Relaxed structures: Cd0.25Mg0.75S0.8125Se0.1875/AlAs0.375P0.625 on GaAs0.8125P0.1875(110)

Each layer is strained to the substrate's lattice, and an alloy is one quasirandom cell.

Bulk AlAs0.375P0.625, strained in its (110) plane (AlAs0.375P0.625), relaxed in r2SCAN+rVV10:
{"group": "Pm", "cell": {"a": 7.774, "b": 7.935, "c": 11.222, "beta": 90.0}, "sites": [["Al", "1a", 0.3689, 0, 0.7471], ["Al", "1a", 0.3748, 0, 0.2495], ["Al", "1a", 0.8754, 0, 0.243], ["Al", "1a", 0.8809, 0, 0.7456], ["Al", "1b", 0.3688, 0.5, 0.2536], ["Al", "1b", 0.3746, 0.5, 0.751], ["Al", "1b", 0.8754, 0.5, 0.7495], ["Al", "1b", 0.881, 0.5, 0.247], ["Al", "2c", 0.1196, 0.2503, 0.9941], ["Al", "2c", 0.1241, 0.256, 0.5026], ["Al", "2c", 0.6257, 0.2503, 0.5066], ["Al", "2c", 0.6306, 0.2562, 0.9981], ["As", "1a", 0.1227, 0, 0.3779], ["As", "1a", 0.6264, 0, 0.8738], ["As", "1a", 0.6274, 0, 0.3778], ["As", "1b", 0.6271, 0.5, 0.3777], ["As", "2c", 0.3733, 0.2519, 0.1235], ["P", "1a", 0.1233, 0, 0.8736], ["P", "1b", 0.1226, 0.5, 0.3778], ["P", "1b", 0.1234, 0.5, 0.8736], ["P", "1b", 0.6267, 0.5, 0.8734], ["P", "2c", 0.3731, 0.2518, 0.6278], ["P", "2c", 0.8769, 0.2518, 0.6278], ["P", "2c", 0.877, 0.2518, 0.1235]]}

A superlattice of the two layers (32 Al, 12 As, 8 Cd, 24 Mg, 20 P, 26 S and 6 Se atoms), relaxed in r2SCAN:
128
Lattice="7.9352 0 0 0 11.222 0 0 0 32.2112" pbc="T T T"
Cd 3.968 0.001 0.947
Cd 7.862 5.698 0.938
Se 2.024 4.08 1.038
Mg 4.055 5.627 1.029
S 5.951 9.582 1.033
Cd 0.001 11.219 0.956
S 5.91 4.009 1.071
S 1.985 9.583 1.078
S 3.983 6.851 3.148
Mg 5.954 8.281 3.136
S 4.047 1.185 3.206
S 7.859 1.181 3.22
Cd 1.98 2.618 3.228
Mg 5.959 2.669 3.163
S 7.924 6.884 3.207
Mg 1.986 8.252 3.156
S 5.972 4.052 5.185
Mg 3.988 5.454 5.151
Mg 7.913 5.517 5.211
S 1.964 9.635 5.186
S 5.969 9.619 5.18
Mg 3.978 10.986 5.154
Mg 7.921 11.058 5.227
S 1.963 4.124 5.258
Se 3.984 1.229 7.222
S 7.91 1.251 7.228
Mg 1.926 2.678 7.202
S 7.923 6.906 7.22
Mg 5.999 2.757 7.27
Se 3.982 6.84 7.28
Mg 1.944 8.33 7.261
Mg 5.993 8.348 7.256
Se 2.022 4.034 9.335
S 5.919 3.985 9.392
Mg 4.048 5.523 9.448
Cd 7.874 5.605 9.398
S 1.958 9.525 9.389
S 5.979 9.511 9.393
Cd 3.972 11.05 9.434
Cd 7.931 11.124 9.383
Cd 1.98 2.653 11.542
Mg 5.96 2.698 11.468
S 3.98 6.85 11.497
Mg 1.985 8.261 11.472
Mg 5.955 8.28 11.492
S 4.047 1.206 11.554
S 7.859 1.207 11.551
S 7.928 6.888 11.585
S 5.975 4.054 13.503
Mg 3.984 5.445 13.498
S 5.975 9.638 13.513
S 1.962 9.655 13.483
Mg 3.979 11.001 13.507
S 1.96 4.119 13.596
Mg 7.915 5.516 13.597
Mg 7.924 11.077 13.564
S 7.919 1.244 15.624
Se 3.981 1.261 15.592
Mg 1.922 2.767 15.617
Mg 6.01 2.825 15.627
Se 3.979 6.919 15.598
Mg 1.925 8.426 15.603
Mg 6.008 8.441 15.637
S 7.922 6.913 15.652
Al 7.933 0.014 17.622
As 1.97 4.367 17.602
P 5.966 4.377 17.605
P 1.968 9.918 17.605
P 5.964 9.922 17.643
Al 4.01 5.686 17.713
Al 7.894 5.734 17.675
Al 3.966 11.187 17.665
As 3.982 1.538 19.537
As 7.921 1.536 19.534
Al 5.956 2.997 19.511
Al 1.978 8.532 19.519
Al 1.979 2.952 19.562
P 3.98 7.196 19.555
P 7.921 7.196 19.554
Al 5.956 8.574 19.582
Al 4.016 0.126 21.547
Al 7.886 0.12 21.542
As 1.985 4.378 21.54
As 5.949 4.377 21.536
Al 3.969 5.828 21.52
Al 7.933 5.821 21.513
As 1.985 9.947 21.53
P 5.949 9.946 21.542
P 3.982 1.528 23.468
P 7.92 1.527 23.464
Al 1.983 2.869 23.468
Al 5.951 2.915 23.513
P 3.981 7.188 23.474
P 7.92 7.188 23.464
Al 1.983 8.512 23.511
Al 5.951 8.555 23.472
Al 3.969 0.076 25.351
Al 7.932 0.077 25.352
As 1.982 4.382 25.397
P 5.951 4.38 25.402
Al 4.014 5.783 25.395
Al 7.887 5.784 25.385
P 1.983 9.944 25.406
P 5.951 9.946 25.404
As 3.981 1.529 27.32
As 7.92 1.524 27.328
Al 5.952 2.987 27.323
P 3.981 7.19 27.328
P 7.92 7.191 27.314
Al 1.983 8.53 27.324
Al 1.982 2.942 27.36
Al 5.95 8.57 27.359
Al 4.015 0.115 29.311
Al 7.884 0.115 29.327
As 1.984 4.394 29.329
As 5.949 4.39 29.342
Al 3.97 5.84 29.295
Al 7.931 5.83 29.268
P 5.947 9.945 29.333
As 1.985 9.948 29.351
P 3.982 1.538 31.188
P 7.917 1.546 31.205
Al 1.985 2.811 31.191
P 7.921 7.213 31.172
Al 5.93 8.485 31.215
Al 5.945 2.862 31.27
P 3.984 7.149 31.25
Al 2.006 8.44 31.284
